Relaxed structures: P-3m1 TiTe2(0001) on Fm-3m CaTe(100)

5 cells of TiTe2(0001) on 3 of CaTe(100), with [1-100] along [001]; the film is strained by +0.9% and −2.9% in the plane and +1.4% along its normal. The learned potential PET-MAD placed the film on the substrate, for up to three pairs of terminations. DFT then relaxed up to 6 Å on each side of the interface, with the rest of the substrate held and the rest of the film rigid, and the same atoms of each slab alone.

The interface (18 Ca, 38 Te and 10 Ti atoms), relaxed in r2SCAN+rVV10:
66
Lattice="4.497 4.497 0 -8.994 4.497 0 0 0 43.2" pbc="T T F"
Te -8.991 4.496 6.894
Te -4.494 4.496 6.894
Te 0.003 4.496 6.894
Ca -2.244 2.248 7.059
Ca -6.741 6.745 7.059
Ca -2.244 6.745 7.059
Ca -8.987 4.5 10.099
Ca -4.49 4.5 10.099
Ca 0.007 4.5 10.099
Te -2.246 2.25 10.151
Te -6.743 6.747 10.151
Te -2.246 6.747 10.151
Te 0 0 13.305
Ca -2.248 2.249 13.305
Ca 2.248 2.249 13.305
Te -4.497 4.497 13.305
Te 0 4.497 13.305
Ca -2.248 6.746 13.305
Ca 0 0 16.485
Te -2.248 2.249 16.485
Te 2.248 2.249 16.485
Ca -4.497 4.497 16.485
Ca 0 4.497 16.485
Te -2.248 6.746 16.485
Te -8.987 4.497 19.649
Te -4.5 4.488 19.643
Te 0.003 4.496 19.649
Ca -2.252 6.737 19.648
Ca -2.242 2.244 19.657
Ca 2.253 2.252 19.66
Ca 0.017 0.022 22.79
Te -2.237 2.245 22.825
Ca -4.513 4.478 22.762
Ca 0.023 4.493 22.787
Te -2.272 6.716 22.811
Te -6.728 6.758 22.832
Te 0.493 1.133 26.232
Te 1.371 4.758 26.235
Te -5.779 2.968 26.298
Te -2.215 3.884 26.276
Te -4.873 6.531 26.266
Ti -3.713 2.345 27.996
Ti -0.138 3.225 27.959
Ti 3.46 4.115 27.954
Ti -6.414 5.037 27.988
Ti -2.806 5.95 28.019
Te -1.632 1.707 29.683
Te 1.946 2.624 29.68
Te -4.334 4.428 29.719
Te -0.723 5.309 29.707
Te -3.452 8.035 29.701
Te 0.415 1.074 32.984
Te -2.283 3.772 32.984
Te 1.314 4.671 32.984
Te -4.982 6.47 32.984
Te -1.384 7.369 32.984
Ti -3.798 2.251 34.704
Ti -0.2 3.151 34.704
Ti 3.398 4.05 34.704
Ti -6.496 4.949 34.704
Ti -2.898 5.849 34.704
Te -1.714 1.644 36.434
Te 1.883 2.544 36.434
Te -4.413 4.343 36.434
Te -0.815 5.242 36.434
Te -3.513 7.94 36.434

The strained slab of P-3m1 TiTe2(0001) alone (20 Te and 10 Ti atoms), relaxed in r2SCAN+rVV10:
30
Lattice="4.497 4.497 0 -8.994 4.497 0 0 0 24" pbc="T T F"
Te 0.507 1.156 6.926
Te -5.789 2.955 6.926
Te -2.192 3.854 6.926
Te 1.406 4.754 6.926
Te -4.89 6.553 6.926
Ti -3.712 2.341 8.655
Ti -0.115 3.24 8.655
Ti 3.482 4.14 8.655
Ti -6.411 5.039 8.655
Ti -2.813 5.939 8.655
Te -1.629 1.724 10.364
Te 1.969 2.624 10.364
Te -4.327 4.422 10.364
Te -0.729 5.322 10.364
Te -3.428 8.02 10.364
Te 0.442 1.099 13.599
Te -2.256 3.797 13.599
Te 1.341 4.697 13.599
Te -4.954 6.495 13.599
Te -1.357 7.395 13.599
Ti -3.77 2.277 15.319
Ti -0.173 3.176 15.319
Ti 3.425 4.076 15.319
Ti -6.469 4.975 15.319
Ti -2.871 5.874 15.319
Te -1.687 1.67 17.049
Te 1.91 2.569 17.049
Te -4.386 4.368 17.049
Te -0.788 5.268 17.049
Te -3.486 7.966 17.049
